Relaxed point defects in BeCd4Te5 (R3m)

Each is one defect in a periodic cell, named by the atoms that it adds and removes. Nearby atoms may have rearranged, and its site needn't be the most stable one. Unless it was free, the lattice is the bulk crystal's, which may come from another functional.

One Te vacancy (Be7Cd28Te34, charge +2), relaxed in r2SCAN+rVV10:
69
Lattice="-8.9582 -7.7581 0 2.2396 -11.6371 0 0 -2.586 18.5306" pbc="T T T"
Te -6.714 -16.804 0.524
Te -4.479 -12.936 0.53
Te 0.014 -5.18 0.538
Te 0.007 -12.935 0.597
Te -2.245 -9.065 0.568
Te -6.719 -9.043 0.563
Te -4.463 -5.178 0.565
Cd -6.737 -17.334 3.203
Cd -4.003 -12.691 3.206
Cd -0.462 -4.909 3.219
Cd -2.302 -9.089 3.35
Cd -6.691 -8.987 3.345
Cd -4.45 -5.204 3.35
Cd 0.038 -12.93 3.419
Te -4.45 -18.055 4.52
Te -2.201 -14.282 4.511
Te -4.538 -10.354 4.519
Te -0.056 -10.324 4.515
Te -2.238 -6.54 4.511
Te 0.083 -2.563 4.516
Cd -4.506 -18.161 7.33
Cd -2.23 -14.154 7.319
Cd 0.052 -10.389 7.321
Cd -4.408 -10.336 7.326
Cd -2.276 -6.406 7.321
Cd -0.062 -2.6 7.323
Cd -6.724 -14.214 8.069
Te -4.472 -7.759 8.348
Te -6.709 -19.429 8.39
Te -4.391 -15.576 8.367
Te -2.208 -11.618 8.388
Te -6.708 -11.525 8.379
Te -0.095 -7.809 8.371
Te -2.27 -3.864 8.379
Cd -6.723 -19.381 11.2
Cd -4.445 -15.534 11.197
Cd -6.716 -11.585 11.208
Cd -2.247 -11.637 11.2
Cd -4.477 -7.756 11.154
Cd -0.035 -7.781 11.199
Cd -2.232 -3.87 11.191
Te -6.716 -16.793 12.201
Te -2.214 -16.824 12.21
Te -4.489 -12.941 12.195
Te 0.002 -12.927 12.204
Te -2.263 -9.061 12.227
Te -6.712 -9.014 12.226
Te 0.016 -5.181 12.177
Cd -6.721 -16.804 14.993
Cd -2.244 -16.813 14.992
Cd -4.476 -12.934 14.985
Cd 0.005 -12.923 14.986
Cd -6.717 -9.051 15.011
Cd -2.247 -9.048 15.011
Cd 0.002 -5.184 14.965
Te -4.481 -18.102 16.035
Te -6.715 -14.22 16.034
Te -2.228 -14.227 16.016
Te -4.479 -10.354 16.03
Te 0 -10.344 16.034
Te -2.239 -6.458 16.024
Te -0.002 -2.605 16.014
Be -4.441 -18.127 18.436
Be -6.718 -14.173 18.439
Be -2.217 -14.211 18.414
Be -0.044 -10.363 18.437
Be -4.482 -10.343 18.429
Be -2.26 -6.441 18.422
Be -0.01 -2.617 18.411

One Te vacancy (Be7Cd28Te34, charge -2), relaxed in r2SCAN+rVV10:
69
Lattice="-8.9582 -7.7581 0 2.2396 -11.6371 0 0 -2.586 18.5306" pbc="T T T"
Te -6.738 -16.815 0.643
Te -4.482 -12.948 0.646
Te 0.001 -12.92 0.643
Te -6.707 -9.056 0.593
Te -4.471 -5.175 0.596
Te -0.001 -5.174 0.617
Te -2.233 -9.066 0.683
Cd -6.714 -9.036 3.43
Cd -4.436 -5.167 3.436
Cd -6.782 -16.905 3.509
Cd -4.463 -12.96 3.504
Cd 0.062 -12.831 3.513
Cd 0.026 -5.18 3.459
Cd -2.102 -9.15 3.581
Te -6.71 -14.272 4.534
Te -2.183 -14.236 4.537
Te -4.46 -10.353 4.529
Te -6.671 -6.453 4.476
Te -2.204 -6.493 4.522
Te 0.034 -2.608 4.507
Te 0.08 -10.393 4.888
Cd -4.958 -18.769 7.284
Cd -8.609 -9.495 7.304
Cd -2.275 -14.478 7.402
Cd -6.71 -14.234 7.398
Cd -4.355 -10.292 7.397
Cd -2.093 -6.292 7.364
Cd 0.637 -10.824 8.126
Te -4.587 -15.911 8.228
Te -1.904 -3.596 8.242
Te -2.16 -11.786 8.301
Te -6.734 -11.561 8.275
Te 0.006 -7.924 8.306
Te -4.458 -7.608 8.256
Cd 1.817 -11.418 10.526
Cd -4.568 -15.563 11.023
Cd -2.253 -3.786 11.029
Cd -2.272 -11.693 11.102
Cd -6.743 -11.503 11.081
Cd -4.561 -7.773 11.06
Cd 0.006 -7.707 11.1
Te -6.986 -8.86 11.973
Te -2.245 -16.774 12.12
Te -4.56 -12.955 12.139
Te -2.283 -9.049 12.137
Te -6.763 -16.847 12.21
Te 0 -12.895 12.237
Te -0.024 -5.117 12.165
Cd -6.764 -9.017 14.777
Cd -2.258 -16.79 14.922
Cd -4.494 -12.925 14.94
Cd -2.255 -9.043 14.937
Cd -6.733 -16.81 14.984
Cd -0.033 -12.937 15.009
Cd -0.009 -5.151 14.958
Te -4.481 -18.121 16.031
Te -6.729 -14.219 16.047
Te -4.524 -10.32 15.989
Te -2.253 -6.448 16.031
Te 0.016 -2.561 16.034
Te -2.278 -14.231 16.073
Te -0.028 -10.341 16.064
Be -4.506 -10.34 18.44
Be -4.49 -18.106 18.468
Be -6.724 -14.219 18.471
Be -2.247 -14.222 18.503
Be 2.235 -14.201 18.463
Be -0.024 -10.351 18.488
Be -2.253 -6.455 18.465

One Te vacancy (Be7Cd28Te34, charge +1, atomic moments summing to 0.4 μB), relaxed in r2SCAN+rVV10:
69
Lattice="-8.9582 -7.7581 0 2.2396 -11.6371 0 0 -2.586 18.5306" pbc="T T T"
Te -6.7 -16.758 0.599
Te -4.512 -12.966 0.609
Te 0.01 -12.923 0.625
Te -2.237 -9.071 0.614
Te -6.713 -9.049 0.603
Te -4.479 -5.159 0.619
Te 0.022 -5.192 0.569
Cd -0.424 -5.016 3.284
Cd -6.452 -16.28 3.384
Cd -4.773 -13.442 3.404
Cd 0.081 -12.753 3.446
Cd -2.289 -9.337 3.421
Cd -6.659 -9.021 3.411
Cd -4.41 -5.159 3.451
Te -2.211 -14.154 4.433
Te -4.592 -10.681 4.372
Te 0.247 -10.099 4.388
Te -4.489 -18.034 4.457
Te -2.257 -6.679 4.486
Te 0.039 -2.589 4.504
Cd -4.414 -10.377 7.145
Cd -2.223 -14.164 7.229
Cd 0.053 -10.376 7.161
Cd -4.478 -18.152 7.255
Cd -2.269 -6.427 7.284
Cd -0.048 -2.601 7.316
Cd -6.732 -14.223 8.029
Te -6.715 -19.401 8.341
Te -2.193 -11.606 8.304
Te -4.472 -7.818 8.286
Te -4.379 -15.57 8.351
Te -6.684 -11.529 8.371
Te -0.094 -7.834 8.376
Te -2.276 -3.876 8.356
Cd -6.724 -19.384 11.149
Cd -2.225 -11.631 11.118
Cd -4.472 -7.774 11.093
Cd -4.434 -15.527 11.184
Cd -6.701 -11.599 11.2
Cd -0.032 -7.774 11.203
Cd -2.22 -3.865 11.165
Te -6.706 -16.799 12.194
Te -2.199 -16.842 12.188
Te -4.454 -12.93 12.197
Te 0.002 -12.923 12.207
Te -2.265 -9.071 12.223
Te -6.712 -9.017 12.21
Te 0.019 -5.173 12.207
Cd -6.722 -16.807 14.994
Cd -2.231 -16.81 14.977
Cd -4.469 -12.928 15.001
Cd -0.014 -12.929 15.004
Cd -6.713 -9.056 15.002
Cd -2.254 -9.044 15.018
Cd 0.003 -5.153 15.01
Te -4.468 -18.102 16.009
Te -6.715 -14.22 16.045
Te -0.007 -10.343 16.045
Te -2.243 -14.241 16.06
Te -4.48 -10.349 16.061
Te -2.237 -6.455 16.051
Te -0.002 -2.568 16.063
Be -4.522 -18.063 18.418
Be -6.693 -14.232 18.466
Be -2.208 -14.195 18.478
Be -8.948 -10.362 18.482
Be 0.017 -10.363 18.464
Be -4.483 -10.335 18.477
Be -2.301 -6.446 18.462

One Te vacancy (Be7Cd28Te34, charge -1, atomic moments summing to 0.5 μB), relaxed in r2SCAN+rVV10:
69
Lattice="-8.9582 -7.7581 0 2.2396 -11.6371 0 0 -2.586 18.5306" pbc="T T T"
Te -6.737 -16.816 0.644
Te -4.473 -12.942 0.627
Te 0.003 -12.917 0.645
Te -6.711 -9.057 0.595
Te -4.486 -5.181 0.627
Te 0 -5.162 0.636
Te -2.227 -9.063 0.674
Cd -6.696 -9.05 3.425
Cd -6.784 -16.913 3.497
Cd -4.449 -12.96 3.474
Cd 0.063 -12.841 3.5
Cd -4.463 -5.192 3.47
Cd 0.034 -5.146 3.481
Cd -2.096 -9.15 3.551
Te -6.701 -14.269 4.508
Te -2.182 -14.245 4.525
Te -4.439 -10.361 4.517
Te -6.709 -6.487 4.542
Te -2.197 -6.5 4.506
Te 0.044 -2.567 4.57
Te 0.077 -10.399 4.878
Cd -6.74 -14.192 7.346
Cd -2.115 -6.392 7.331
Cd -4.987 -18.632 7.354
Cd -2.242 -14.456 7.372
Cd -4.31 -10.318 7.367
Cd -8.721 -9.547 7.384
Cd 0.712 -10.829 7.977
Te -4.587 -15.814 8.24
Te -1.924 -3.692 8.249
Te -2.076 -11.771 8.307
Te -6.735 -11.512 8.267
Te 0.045 -7.959 8.314
Te -4.523 -7.641 8.256
Cd -7.011 -19.251 10.572
Cd -4.56 -15.542 11.047
Cd -2.265 -3.813 11.044
Cd -2.3 -11.672 11.105
Cd -6.759 -11.527 11.079
Cd -4.554 -7.756 11.068
Cd -0.023 -7.701 11.109
Te -6.957 -8.885 11.99
Te -2.257 -16.773 12.134
Te -4.568 -12.943 12.147
Te -2.295 -9.044 12.146
Te -6.776 -16.86 12.155
Te 0.003 -12.883 12.169
Te -0.031 -5.122 12.174
Cd -6.774 -9.013 14.818
Cd -2.259 -16.781 14.943
Cd -6.742 -16.827 14.958
Cd -4.504 -12.918 14.956
Cd -0.008 -12.908 14.968
Cd -2.273 -9.033 14.951
Cd -0.019 -5.162 14.974
Te -4.487 -18.109 16.03
Te -6.735 -14.235 16.034
Te -2.255 -14.205 16.044
Te -4.533 -10.318 16.001
Te -2.264 -6.449 16.05
Te 0.003 -2.567 16.031
Te -0.035 -10.327 16.059
Be -4.494 -18.104 18.471
Be -6.725 -14.227 18.465
Be -2.235 -14.208 18.48
Be 2.227 -14.196 18.465
Be -4.515 -10.332 18.452
Be -0.024 -10.35 18.491
Be -2.249 -6.452 18.485

One Te vacancy (Be7Cd28Te34, charge -3, atomic moments summing to 0.5 μB), relaxed in r2SCAN+rVV10:
69
Lattice="-8.9582 -7.7581 0 2.2396 -11.6371 0 0 -2.586 18.5306" pbc="T T T"
Te -6.732 -16.814 0.641
Te -0.007 -12.92 0.632
Te -6.709 -9.043 0.615
Te -4.47 -5.167 0.609
Te -0.003 -5.17 0.619
Te -4.487 -12.937 0.652
Te -2.241 -9.057 0.654
Cd -6.764 -16.913 3.507
Cd -4.47 -12.947 3.521
Cd 0.054 -12.845 3.498
Cd -2.115 -9.132 3.536
Cd -6.725 -9.021 3.464
Cd -4.459 -5.179 3.462
Cd 0.029 -5.176 3.469
Te -6.71 -14.278 4.546
Te -2.191 -14.235 4.547
Te -4.461 -10.337 4.538
Te -6.679 -6.454 4.543
Te -2.205 -6.487 4.53
Te 0.023 -2.607 4.511
Te 0.042 -10.38 4.797
Cd -8.752 -9.378 7.314
Cd -4.915 -18.788 7.435
Cd -2.286 -14.442 7.431
Cd -6.726 -14.24 7.438
Cd -4.44 -10.31 7.423
Cd -2.03 -6.303 7.393
Cd 0.64 -10.965 7.976
Te -6.846 -11.546 8.249
Te -4.579 -15.901 8.255
Te -2.224 -11.758 8.31
Te 0.018 -8.016 8.29
Te -4.382 -7.621 8.277
Te -1.927 -3.594 8.254
Cd -6.921 -19.207 10.346
Cd -4.594 -15.571 11.056
Cd -2.248 -11.71 11.106
Cd -6.752 -11.509 11.053
Cd -4.541 -7.778 11.07
Cd 0.026 -7.745 11.08
Cd -2.254 -3.738 11.053
Te -6.943 -8.882 12.018
Te -2.238 -16.767 12.122
Te -4.558 -12.949 12.14
Te -6.764 -16.899 12.21
Te 0.089 -12.823 12.193
Te -2.269 -9.062 12.15
Te -0.028 -5.14 12.15
Cd -6.736 -9.035 14.802
Cd -2.27 -16.803 14.919
Cd -4.502 -12.917 14.937
Cd -2.243 -9.045 14.94
Cd -0.013 -5.138 14.942
Cd -6.735 -16.78 14.97
Cd -0.051 -12.939 14.953
Te -4.493 -18.117 16.039
Te -4.504 -10.322 16.015
Te -2.251 -6.447 16.029
Te 0.002 -2.554 16.031
Te -6.738 -14.196 16.063
Te -2.284 -14.235 16.062
Te -0.015 -10.346 16.06
Be -4.499 -10.337 18.449
Be -4.488 -18.099 18.468
Be -6.732 -14.204 18.482
Be -2.254 -14.215 18.488
Be 2.233 -14.199 18.456
Be -0.028 -10.35 18.477
Be -2.256 -6.449 18.46

One Be vacancy (Be6Cd28Te35, charge -1, atomic moments summing to 0.6 μB), relaxed in r2SCAN+rVV10:
69
Lattice="-8.9582 -7.7581 0 2.2396 -11.6371 0 0 -2.586 18.5306" pbc="T T T"
Te -6.721 -16.443 0.597
Te -0.332 -13.146 0.591
Te -4.492 -12.937 0.597
Te -6.393 -9.211 0.579
Te -2.099 -9.056 0.573
Te -4.523 -5.275 0.566
Te -0.035 -5.07 0.569
Cd -6.708 -16.733 3.34
Cd -0.044 -12.957 3.343
Cd -6.646 -9.091 3.32
Cd -4.477 -12.923 3.42
Cd -2.213 -9.049 3.363
Cd -4.485 -5.202 3.359
Cd 0.001 -5.156 3.36
Te 0.042 -10.359 4.426
Te -6.743 -6.495 4.422
Te 0.014 -2.556 4.419
Te -2.257 -14.269 4.502
Te -6.729 -14.182 4.527
Te -4.424 -10.346 4.524
Te -2.228 -6.467 4.47
Cd -4.494 -18.115 7.214
Cd 0.017 -10.344 7.223
Cd -0.001 -2.568 7.212
Cd -6.726 -14.188 7.314
Cd -2.246 -14.236 7.295
Cd -4.452 -10.352 7.317
Cd -2.244 -6.458 7.265
Te -6.716 -19.399 8.343
Te -4.491 -15.541 8.33
Te -0.006 -7.766 8.337
Te -4.491 -7.747 8.34
Te -2.215 -3.874 8.343
Te -6.731 -11.603 8.364
Te -2.199 -11.648 8.355
Cd -4.484 -15.522 11.132
Cd 0 -7.729 11.143
Cd -6.719 -19.429 11.156
Cd -2.207 -11.658 11.163
Cd -6.745 -11.603 11.172
Cd -4.515 -7.765 11.15
Cd -2.207 -3.866 11.153
Te -6.725 -16.823 12.174
Te -2.23 -16.804 12.178
Te -4.483 -12.931 12.171
Te -2.243 -9.052 12.163
Te 0.014 -12.945 12.278
Te -6.729 -9.046 12.3
Te 0.006 -5.17 12.271
Cd -6.73 -16.809 14.984
Cd -2.241 -16.812 14.988
Cd -4.497 -12.928 14.982
Cd -2.243 -9.053 14.964
Cd 0.148 -13.02 15.116
Cd -6.878 -9.176 15.143
Cd -0.016 -4.955 15.106
Te -4.484 -18.119 16.017
Te -6.748 -14.218 16.014
Te -2.251 -14.217 16.021
Te -4.471 -10.346 16.035
Te -0.01 -10.341 16.025
Te -2.236 -6.472 16.014
Te -0.035 -2.576 16.507
Be -4.576 -17.992 18.451
Be -2.299 -14.364 18.455
Be -6.573 -14.196 18.45
Be -4.328 -10.533 18.48
Be 0.104 -10.142 18.473
Be -2.447 -6.506 18.456

One interstitial Te atom (Be7Cd28Te36, charge -2), relaxed in r2SCAN+rVV10:
71
Lattice="-8.9582 -7.7581 0 2.2396 -11.6371 0 0 -2.586 18.5306" pbc="T T T"
Te -0.008 -5.197 0.539
Te -4.272 -13.222 0.599
Te 0.157 -12.609 0.597
Te -6.724 -9.889 0.644
Te -2.593 -9.076 0.608
Te 1.483 -8.663 0.628
Te -6.718 -6.436 0.572
Te -3.759 -4.717 0.631
Cd -6.794 -16.816 3.293
Cd -6.696 -9.145 3.318
Cd 0.003 -5.188 3.341
Cd -4.413 -5.123 3.3
Cd -4.448 -12.972 3.383
Cd -0.013 -12.904 3.38
Cd -2.256 -9.076 3.383
Te -6.706 -6.479 4.323
Te -6.712 -14.241 4.469
Te -2.21 -14.227 4.544
Te -4.468 -10.397 4.515
Te -0.019 -10.342 4.541
Te -2.224 -6.492 4.48
Te -0.02 -2.605 4.466
Cd -4.472 -18.112 7.084
Cd -0.026 -2.588 7.245
Cd -6.719 -14.235 7.251
Cd -2.243 -14.222 7.326
Cd -4.46 -10.356 7.289
Cd -0.013 -10.339 7.321
Cd -2.208 -6.49 7.262
Te -6.683 -19.391 8.294
Te -4.489 -15.572 8.315
Te -6.727 -11.645 8.314
Te -4.492 -7.745 8.289
Te -2.24 -11.642 8.409
Te 0.016 -7.756 8.416
Te -2.229 -3.904 8.361
Cd -6.713 -19.382 11.086
Cd -4.507 -15.553 11.114
Cd -6.711 -11.642 11.106
Cd -4.469 -7.738 11.082
Cd -2.253 -11.599 11.208
Cd 0.002 -7.752 11.235
Cd -2.205 -3.873 11.162
Te -6.705 -9.046 12.136
Te -2.228 -16.797 12.166
Te -4.485 -12.968 12.178
Te 0.013 -12.914 12.183
Te -6.711 -16.853 12.26
Te -2.28 -9.015 12.267
Te 0.039 -5.146 12.256
Cd -6.715 -9.024 14.946
Cd -2.208 -16.764 14.975
Cd -4.488 -12.957 14.992
Cd -0.032 -12.905 14.995
Cd -6.735 -16.971 15.103
Cd -2.394 -8.938 15.112
Cd 0.149 -5.076 15.09
Te -6.662 -14.371 16.029
Te -0.181 -10.32 16.027
Te -2.14 -6.307 16.027
Te -4.361 -18.125 16.068
Te -2.244 -14.21 16.07
Te -4.581 -10.408 16.072
Te -0.004 -2.454 16.068
Be -6.832 -21.237 18.473
Be -3.776 -18.346 18.475
Be -6.55 -14.745 18.489
Be -2.241 -14.216 18.518
Be -5.112 -10.797 18.474
Be -0.569 -10.255 18.483
Be -1.883 -6.013 18.49

One interstitial Te atom (Be7Cd28Te36, charge -1, atomic moments summing to 0.6 μB), loosely relaxed in r2SCAN+rVV10:
71
Lattice="-8.9582 -7.7581 0 2.2396 -11.6371 0 0 -2.586 18.5306" pbc="T T T"
Te -4.393 -13.088 0.589
Te 0.139 -12.696 0.57
Te -6.774 -9.72 0.604
Te -2.54 -9.099 0.594
Te 1.594 -8.825 0.648
Te -6.396 -6.32 0.574
Te -0.012 -5.246 0.556
Te -3.917 -4.263 0.877
Cd -6.708 -9.138 3.329
Cd -6.821 -16.816 3.367
Cd -4.47 -12.971 3.395
Cd -0.023 -12.9 3.372
Cd -2.289 -9.098 3.383
Cd -0.008 -5.17 3.368
Cd -4.48 -5.103 3.542
Te -6.765 -6.504 4.38
Te -6.731 -14.235 4.471
Te -4.496 -10.395 4.513
Te -0.057 -10.348 4.542
Te -2.235 -6.505 4.456
Te -0.032 -2.591 4.457
Te -2.23 -14.15 4.614
Cd -4.511 -18.128 7.15
Cd -0.03 -2.59 7.245
Cd -6.728 -14.231 7.262
Cd -4.48 -10.352 7.297
Cd -0.037 -10.345 7.326
Cd -2.229 -6.488 7.254
Cd -2.266 -14.185 7.4
Te -6.722 -19.404 8.308
Te -4.508 -15.573 8.314
Te -6.74 -11.644 8.312
Te -4.503 -7.744 8.287
Te -2.24 -3.904 8.335
Te -2.26 -11.609 8.441
Te 0 -7.754 8.383
Cd -6.724 -19.41 11.1
Cd -4.507 -15.574 11.109
Cd -6.713 -11.635 11.104
Cd -4.478 -7.748 11.08
Cd -2.205 -3.881 11.129
Cd -2.245 -11.618 11.237
Cd 0.006 -7.754 11.195
Te -6.724 -16.861 12.229
Te -2.218 -16.806 12.153
Te -4.496 -12.985 12.155
Te 0.014 -12.944 12.208
Te -6.706 -9.05 12.15
Te -2.267 -9.017 12.233
Te 0.032 -5.156 12.229
Cd -2.173 -16.78 14.944
Cd -4.474 -13.003 14.949
Cd -6.731 -16.935 15.047
Cd 0.021 -12.948 15.013
Cd -6.674 -9.032 14.952
Cd -2.323 -9.022 15.045
Cd 0.11 -5.117 15.042
Te -4.366 -18.102 16.016
Te -6.684 -14.348 16.015
Te -4.53 -10.443 16.019
Te -0.111 -10.362 16.028
Te -2.151 -6.401 16.011
Te -2.224 -14.234 16.052
Te -8.901 -10.264 16.086
Be -3.86 -18.15 18.4
Be -4.957 -10.801 18.415
Be -1.84 -6.167 18.417
Be -6.744 -21.4 18.469
Be -6.665 -14.625 18.458
Be -2.27 -14.223 18.486
Be -0.454 -10.358 18.459

One interstitial Be atom (Be8Cd28Te35, charge +2), relaxed in r2SCAN+rVV10:
71
Lattice="-8.9582 -7.7581 0 2.2396 -11.6371 0 0 -2.586 18.5306" pbc="T T T"
Te -4.402 -13.116 0.591
Te 0.131 -12.776 0.592
Te -2.423 -9.028 0.585
Te 0.015 -5.181 0.632
Te -6.509 -16.88 0.7
Te -6.774 -8.78 0.715
Te -4.697 -5.342 0.721
Be -6.74 -6.46 1.64
Cd -4.494 -12.97 3.41
Cd 0.03 -12.932 3.408
Cd -2.255 -9.029 3.402
Cd -6.809 -16.779 3.539
Cd 0.008 -5.177 3.502
Cd -6.712 -9.152 3.552
Cd -4.408 -5.114 3.559
Te -6.72 -6.474 4.424
Te -6.708 -14.212 4.525
Te -2.219 -14.172 4.493
Te -4.435 -10.395 4.469
Te -0.054 -10.364 4.481
Te -2.214 -6.49 4.51
Te -0.029 -2.605 4.524
Cd -6.733 -14.233 7.342
Cd -2.215 -14.203 7.312
Cd -4.477 -10.376 7.284
Cd -0.038 -10.322 7.295
Cd -2.218 -6.449 7.329
Cd -0.007 -2.6 7.342
Cd -4.484 -18.086 7.366
Te -6.741 -19.386 8.296
Te -4.459 -15.5 8.337
Te -6.714 -11.645 8.336
Te -4.469 -7.777 8.284
Te -2.241 -11.634 8.365
Te -0.002 -7.766 8.375
Te -2.244 -3.881 8.373
Cd -6.73 -19.375 11.1
Cd -6.716 -11.653 11.132
Cd -4.469 -7.75 11.087
Cd -4.467 -15.524 11.15
Cd -2.25 -11.628 11.167
Cd -0.004 -7.755 11.179
Cd -2.23 -3.871 11.176
Te -6.717 -9.045 12.101
Te -6.712 -16.813 12.203
Te -2.227 -16.827 12.192
Te -4.484 -12.942 12.2
Te 0.01 -12.913 12.188
Te -2.253 -9.042 12.208
Te 0.014 -5.172 12.225
Cd -6.723 -9.043 14.86
Cd -6.683 -16.76 14.981
Cd -2.275 -16.816 14.969
Cd 0.021 -12.952 14.963
Cd -4.464 -12.895 14.976
Cd -2.231 -9.095 14.983
Cd -0.054 -5.164 15.001
Te -4.482 -18.143 16.029
Te -2.236 -14.226 15.997
Te -4.518 -10.318 16.026
Te 0.039 -2.563 16.024
Te -6.714 -14.183 16.098
Te 0.029 -10.358 16.072
Te -2.277 -6.487 16.098
Be -6.623 -15.028 18.288
Be -0.702 -10.042 18.284
Be -1.583 -5.996 18.286
Be -6.648 -21.855 18.438
Be -4.437 -18.227 18.439
Be -2.237 -14.207 18.367
Be -4.628 -10.321 18.435

Te in place of one Be atom (Be6Cd28Te36, charge +1, atomic moments summing to 0.6 μB), relaxed in r2SCAN+rVV10:
70
Lattice="-8.9582 -7.7581 0 2.2396 -11.6371 0 0 -2.586 18.5306" pbc="T T T"
Te -8.49 -7.554 0.077
Te -4.526 -12.951 0.639
Te -2.129 -9.033 0.598
Te -4.549 -5.273 0.6
Te -0.076 -5.091 0.602
Te -6.737 -16.231 0.703
Te -0.427 -13.156 0.669
Te -6.204 -9.402 0.691
Cd -0.089 -12.964 3.436
Cd -2.234 -9.015 3.408
Cd -4.483 -5.184 3.411
Cd -0.022 -5.167 3.411
Cd -6.746 -16.745 3.513
Cd -4.485 -12.938 3.469
Cd -6.672 -9.12 3.505
Te -0.011 -10.365 4.447
Te -6.741 -6.494 4.421
Te -0.03 -2.574 4.439
Te -2.287 -14.276 4.543
Te -6.745 -14.168 4.541
Te -4.41 -10.365 4.535
Te -2.245 -6.455 4.489
Cd -4.509 -18.115 7.237
Cd -0.014 -2.577 7.245
Cd -6.734 -14.199 7.341
Cd -2.254 -14.237 7.338
Cd -4.457 -10.358 7.341
Cd -0.006 -10.343 7.255
Cd -2.241 -6.446 7.287
Te -6.733 -19.402 8.322
Te -4.5 -15.545 8.327
Te -6.735 -11.61 8.348
Te -0.016 -7.766 8.331
Te -4.49 -7.745 8.297
Te -2.211 -11.65 8.367
Te -2.224 -3.873 8.353
Cd -6.729 -19.387 11.118
Cd -4.485 -15.522 11.114
Cd -6.711 -11.635 11.139
Cd -4.465 -7.742 11.083
Cd -0.015 -7.735 11.122
Cd -2.235 -3.871 11.147
Cd -2.204 -11.642 11.162
Te -6.73 -16.805 12.162
Te -2.24 -16.808 12.168
Te -4.466 -12.938 12.168
Te -6.702 -9.033 12.153
Te -2.243 -9.046 12.174
Te 0.009 -5.16 12.226
Te 0.029 -12.941 12.255
Cd -6.72 -16.823 14.933
Cd -2.26 -16.805 14.94
Cd -4.489 -12.934 14.945
Cd -6.571 -8.977 14.922
Cd -0.125 -12.863 15.044
Cd -2.255 -9.048 14.95
Cd -0.029 -5.349 15.009
Te 0.051 -2.591 15.85
Te -4.486 -18.086 16.047
Te -6.694 -14.262 16.045
Te -0.003 -10.291 16.05
Te -2.288 -14.25 16.059
Te -4.451 -10.376 16.051
Te -2.314 -6.488 16.062
Be -4.463 -18.002 18.464
Be -6.693 -14.415 18.457
Be -2.347 -14.313 18.475
Be -4.262 -10.404 18.468
Be -0.076 -10.138 18.468
Be -2.464 -6.518 18.484

Cd in place of one Te atom (Be7Cd29Te34, charge -2), relaxed in r2SCAN+rVV10:
70
Lattice="-8.9582 -7.7581 0 2.2396 -11.6371 0 0 -2.586 18.5306" pbc="T T T"
Te -6.708 -16.805 0.623
Te -0.032 -12.936 0.552
Te -6.705 -9.016 0.605
Te -2.274 -9.039 0.607
Te -4.452 -5.16 0.594
Te -0.003 -5.157 0.625
Te -4.493 -12.923 0.659
Cd -0.037 -12.942 3.374
Cd -6.749 -8.973 3.424
Cd -2.368 -8.991 3.443
Cd -4.464 -5.123 3.428
Cd -6.693 -16.833 3.472
Cd -4.504 -12.937 3.511
Cd 0.008 -5.229 3.467
Te -0.094 -10.318 4.331
Te -0.018 -2.589 4.398
Te -6.663 -6.426 4.528
Te -6.726 -14.257 4.583
Te -2.244 -14.216 4.573
Te -4.55 -10.336 4.55
Te -2.25 -6.436 4.569
Cd 0.003 -1.426 7.011
Cd -0.045 -11.142 7.055
Cd -6.806 -7.349 7.336
Cd -2.318 -14.576 7.447
Cd -4.619 -10.369 7.418
Cd -1.91 -6.281 7.427
Cd -6.709 -14.25 7.487
Te -4.61 -16.001 8.248
Te -7.023 -11.549 8.2
Te 0.052 -8.147 8.218
Te -1.927 -3.571 8.205
Te -2.476 -11.888 8.335
Te -4.187 -7.724 8.328
Cd -6.956 -18.717 8.833
Cd -4.488 -15.579 11.017
Cd -6.718 -11.629 10.966
Cd 0.086 -7.827 10.999
Cd -2.161 -3.798 10.988
Cd -2.161 -11.669 11.105
Cd -4.436 -7.765 11.107
Cd -6.594 -19.233 11.37
Te -2.163 -16.77 12.11
Te -4.474 -12.951 12.088
Te 0.02 -5.21 12.108
Te -6.631 -9.102 12.241
Te -2.171 -9.07 12.171
Te 0.072 -12.923 12.26
Te -6.675 -16.636 12.441
Cd -2.23 -16.8 14.904
Cd -4.502 -12.919 14.876
Cd -0.004 -5.161 14.896
Cd -0.057 -12.95 15.023
Cd -6.704 -9.051 15.014
Cd -2.215 -9.051 14.952
Cd -6.718 -16.724 15.19
Te -2.31 -14.239 16.047
Te -4.45 -10.352 16.03
Te -2.23 -6.459 16.008
Te -0.01 -2.586 16.035
Te -4.445 -18.092 16.065
Te -6.724 -14.118 16.11
Te -0.006 -10.354 16.086
Be -4.462 -10.347 18.447
Be -2.262 -6.441 18.437
Be -4.459 -18.092 18.483
Be -6.73 -14.157 18.519
Be -2.299 -14.227 18.469
Be 2.238 -14.205 18.455
Be -0.023 -10.322 18.494
